Relaxed structures from a DFT study of the (10-11)[1-210] symmetric tilt grain boundary in AlB2-type TiB2

They can include metastable forms and reference structures, such as a clean host or a free molecule. Learned potentials proposed many of the starting structures, and made any amorphous part.

One form of the boundary (TiB2), relaxed in r2SCAN:
{"group": "Cmc2_1", "cell": {"a": 3.025, "b": 8.305, "c": 28.905}, "sites": [["B", "4a", 0, 0.0081, 0.9785], ["B", "4a", 0, 0.0586, 0.8101], ["B", "4a", 0, 0.1057, 0.1899], ["B", "4a", 0, 0.1409, 0.0253], ["B", "4a", 0, 0.16, 0.5955], ["B", "4a", 0, 0.1943, 0.7588], ["B", "4a", 0, 0.2362, 0.2378], ["B", "4a", 0, 0.2565, 0.3844], ["B", "4a", 0, 0.2929, 0.5487], ["B", "4a", 0, 0.3087, 0.9082], ["B", "4a", 0, 0.3956, 0.338], ["B", "4a", 0, 0.4062, 0.119], ["B", "4a", 0, 0.442, 0.9549], ["B", "4a", 0, 0.4612, 0.666], ["Ti", "4a", 0, 0.0273, 0.8955], ["Ti", "4a", 0, 0.1228, 0.1074], ["Ti", "4a", 0, 0.1783, 0.6776], ["Ti", "4a", 0, 0.2755, 0.4667], ["Ti", "4a", 0, 0.3285, 0.8288], ["Ti", "4a", 0, 0.4243, 0.037], ["Ti", "4a", 0, 0.484, 0.7465]]}

One form of the boundary (72 B and 36 Ti atoms), relaxed in r2SCAN:
108
Lattice="7.562 -4.1526 0 1.5124 4.1526 0 0 0 24.671" pbc="T T T"
B 6.813 -2.78 0.743
B 2.253 1.378 0.7
B 5.301 1.378 0.703
Ti 3.783 -0.431 1.024
Ti 6.825 -0.427 1.097
Ti 2.249 3.731 1.068
B 5.319 -2.227 1.398
B 0.74 1.936 1.414
B 3.77 1.928 1.361
B 2.242 -1.12 2.723
B 5.325 -1.146 2.77
B 8.311 -1.132 2.827
Ti 2.239 1.247 3.008
Ti 5.32 1.225 2.998
Ti 6.807 -2.947 3.232
B 3.779 -0.608 3.284
B 2.255 3.59 3.495
B 6.818 -0.596 3.563
B 3.78 0.6 4.393
Ti 8.375 -1.282 5.19
Ti 2.329 -1.229 5.19
Ti 5.158 -1.192 5.19
B 0.807 0.486 5.19
B 6.758 0.475 5.19
B 2.374 1.141 5.19
B 5.198 1.146 5.19
B 3.78 0.6 5.987
B 6.818 -0.596 6.817
B 2.255 3.59 6.885
Ti 6.807 -2.947 7.148
B 3.779 -0.608 7.095
Ti 2.239 1.247 7.372
Ti 5.32 1.225 7.382
B 5.325 -1.146 7.61
B 8.311 -1.132 7.552
B 2.242 -1.12 7.656
B 5.319 -2.227 8.981
B 0.74 1.936 8.966
B 3.77 1.928 9.019
Ti 6.825 -0.427 9.283
Ti 2.249 3.731 9.311
Ti 3.783 -0.431 9.355
B 6.813 -2.78 9.637
B 2.253 1.378 9.68
B 5.301 1.378 9.677
B 2.257 0.278 11.035
B 5.3 0.274 11.021
B 8.323 0.277 11.01
Ti 5.302 -2.073 11.349
Ti 0.756 2.076 11.357
Ti 3.772 2.073 11.366
B 0.751 -0.277 11.705
B 3.774 -0.274 11.694
B 6.818 -0.278 11.68
B 3.774 -1.378 13.038
B 6.821 -1.378 13.035
B 2.262 2.78 13.078
Ti 6.825 -3.731 13.404
Ti 2.25 0.427 13.432
Ti 5.292 0.431 13.36
B 5.305 -1.928 13.696
B 8.335 -1.936 13.749
B 3.755 2.227 13.734
B 3.75 1.146 15.105
B 6.833 1.12 15.059
B 0.764 1.132 15.163
Ti 3.754 -1.225 15.333
Ti 6.836 -1.247 15.343
B 5.295 0.608 15.62
Ti 2.268 2.947 15.567
B 6.819 -3.59 15.83
B 2.257 0.596 15.898
B 5.294 -0.6 16.728
B 3.877 -1.146 17.525
B 6.701 -1.141 17.525
B 2.317 -0.475 17.525
B 8.268 -0.486 17.525
Ti 3.916 1.192 17.525
Ti 6.746 1.229 17.525
Ti 0.7 1.282 17.525
B 5.294 -0.6 18.322
B 6.819 -3.59 19.22
B 2.257 0.596 19.152
B 5.295 0.608 19.431
Ti 2.268 2.947 19.483
Ti 3.754 -1.225 19.717
Ti 6.836 -1.247 19.707
B 0.764 1.132 19.888
B 3.75 1.146 19.945
B 6.833 1.12 19.992
B 8.335 -1.936 21.301
B 3.755 2.227 21.317
B 5.305 -1.928 21.354
Ti 6.825 -3.731 21.647
Ti 2.25 0.427 21.618
Ti 5.292 0.431 21.691
B 3.774 -1.378 22.012
B 6.821 -1.378 22.015
B 2.262 2.78 21.972
B 0.751 -0.277 23.345
B 3.774 -0.274 23.356
B 6.818 -0.278 23.37
Ti 5.302 -2.073 23.701
Ti 0.756 2.076 23.693
Ti 3.772 2.073 23.685
B 2.257 0.278 24.016
B 5.3 0.274 24.03
B 8.323 0.277 24.041

One form of the boundary (48 B and 24 Ti atoms), relaxed in r2SCAN:
72
Lattice="3.0248 0 0 0 8.3053 0 0 0 24.6941" pbc="T T T"
B 2.269 1.404 0.953
B 0.756 5.511 1.014
Ti 0.756 7.867 1.296
Ti 2.269 3.745 1.365
B 0.756 1.969 1.649
B 2.269 6.045 1.688
B 2.269 7.138 2.995
B 0.756 3.076 3.077
Ti 2.269 1.263 3.227
Ti 0.756 5.364 3.529
B 0.756 7.675 3.599
B 2.269 3.622 3.838
B 0.756 0.605 4.67
B 2.269 1.137 5.467
Ti 0.756 2.818 5.467
B 2.269 4.623 5.467
Ti 2.269 7.225 5.467
B 0.756 0.605 6.264
B 2.269 3.622 7.096
B 0.756 7.675 7.335
Ti 0.756 5.364 7.404
Ti 2.269 1.263 7.707
B 0.756 3.076 7.857
B 2.269 7.138 7.939
B 2.269 6.045 9.245
B 0.756 1.969 9.285
Ti 2.269 3.745 9.569
Ti 0.756 7.867 9.638
B 0.756 5.511 9.92
B 2.269 1.404 9.98
B 2.269 0.279 11.303
B 0.756 4.424 11.295
Ti 2.269 6.22 11.624
Ti 0.756 2.086 11.656
B 2.269 3.882 11.986
B 0.756 8.026 11.977
B 0.756 6.901 13.3
B 2.269 2.795 13.361
Ti 2.269 0.439 13.643
Ti 0.756 4.561 13.712
B 0.756 2.261 14.035
B 2.269 6.336 13.996
B 0.756 1.167 15.342
B 2.269 5.23 15.424
Ti 0.756 7.043 15.574
B 2.269 0.63 15.946
Ti 2.269 2.941 15.876
B 0.756 4.683 16.185
B 2.269 7.701 17.017
Ti 0.756 1.08 17.814
B 0.756 3.682 17.814
Ti 2.269 5.487 17.814
B 0.756 7.168 17.814
B 2.269 7.701 18.611
B 0.756 4.683 19.443
B 2.269 0.63 19.682
Ti 2.269 2.941 19.751
Ti 0.756 7.043 20.054
B 2.269 5.23 20.204
B 0.756 1.167 20.286
B 0.756 2.261 21.592
B 2.269 6.336 21.632
Ti 0.756 4.561 21.916
Ti 2.269 0.439 21.985
B 2.269 2.795 22.267
B 0.756 6.901 22.327
B 2.269 3.882 23.642
B 0.756 8.026 23.65
Ti 0.756 2.086 23.971
Ti 2.269 6.22 24.003
B 2.269 0.279 24.324
B 0.756 4.424 24.333

One form of the boundary (TiB2), relaxed in r2SCAN:
{"group": "Cmcm", "cell": {"a": 3.025, "b": 8.305, "c": 24.546}, "sites": [["B", "4c", 0, 0.1025, 0.25], ["B", "4c", 0, 0.3111, 0.75], ["B", "8f", 0, 0.0846, 0.0692], ["B", "8f", 0, 0.179, 0.6798], ["B", "8f", 0, 0.2165, 0.0134], ["B", "8f", 0, 0.3864, 0.1528], ["B", "8f", 0, 0.483, 0.596], ["Ti", "4b", 0, 0.5, 0], ["Ti", "4c", 0, 0.4, 0.25], ["Ti", "8f", 0, 0.1035, 0.1644], ["Ti", "8f", 0, 0.1982, 0.5834]]}

One form of the boundary (TiB2), relaxed in r2SCAN:
{"group": "Cmcm", "cell": {"a": 3.025, "b": 8.305, "c": 24.546}, "sites": [["B", "4c", 0, 0.1025, 0.75], ["B", "4c", 0, 0.3111, 0.25], ["B", "8f", 0, 0.0846, 0.5692], ["B", "8f", 0, 0.179, 0.1798], ["B", "8f", 0, 0.2165, 0.5134], ["B", "8f", 0, 0.3864, 0.6528], ["B", "8f", 0, 0.483, 0.096], ["Ti", "4b", 0, 0.5, 0], ["Ti", "4c", 0, 0.4, 0.75], ["Ti", "8f", 0, 0.1035, 0.6644], ["Ti", "8f", 0, 0.1982, 0.0834]]}

One form of the boundary (TiB2), relaxed in r2SCAN:
{"group": "Cmcm", "cell": {"a": 3.025, "b": 8.305, "c": 24.546}, "sites": [["B", "4c", 0, 0.1889, 0.75], ["B", "4c", 0, 0.3975, 0.25], ["B", "8f", 0, 0.017, 0.596], ["B", "8f", 0, 0.1136, 0.1528], ["B", "8f", 0, 0.2835, 0.0134], ["B", "8f", 0, 0.321, 0.6798], ["B", "8f", 0, 0.4154, 0.0692], ["Ti", "4a", 0, 0, 0], ["Ti", "4c", 0, 0.1, 0.25], ["Ti", "8f", 0, 0.3018, 0.5834], ["Ti", "8f", 0, 0.3965, 0.1644]]}

The cleaved cell (28 B and 14 Ti atoms), relaxed in r2SCAN:
42
Lattice="3.0248 0 0 -1.5124 4.1526 0 0 0 41.9052" pbc="T T F"
B 1.511 3.879 7.381
Ti 1.511 1.394 7.665
B -0.001 3.246 7.859
B -0.001 2.127 9.293
Ti 1.511 3.92 9.694
B 1.511 1.569 9.985
B 1.511 0.476 11.364
Ti -0.001 2.275 11.694
B 1.511 4.074 12.037
B 1.511 2.975 13.394
Ti 1.511 0.624 13.73
B -0.001 2.423 14.067
B -0.001 1.323 15.422
Ti 1.511 3.125 15.766
B 1.511 0.772 16.098
B -0.001 3.826 17.459
Ti -0.001 1.476 17.792
B 1.511 3.269 18.148
B 1.511 2.188 19.536
Ti -0.001 4.018 19.782
B -0.001 1.609 20.139
B -0.001 0.486 21.623
Ti -0.001 2.728 22.162
B 1.511 0.866 22.426
B 1.511 2.023 23.768
Ti -0.001 0.228 24.089
B -0.001 2.565 24.454
B -0.001 3.672 25.807
Ti 1.511 1.864 26.143
B -0.001 0.069 26.483
B -0.001 1.17 27.839
Ti -0.001 3.527 28.176
B 1.511 1.721 28.512
B 1.511 2.823 29.869
Ti -0.001 1.023 30.21
B -0.001 3.378 30.542
B 1.511 0.319 31.921
Ti 1.511 2.669 32.211
B -0.001 0.877 32.613
B -0.001 1.996 34.047
Ti 1.511 0.144 34.24
B 1.511 2.629 34.525
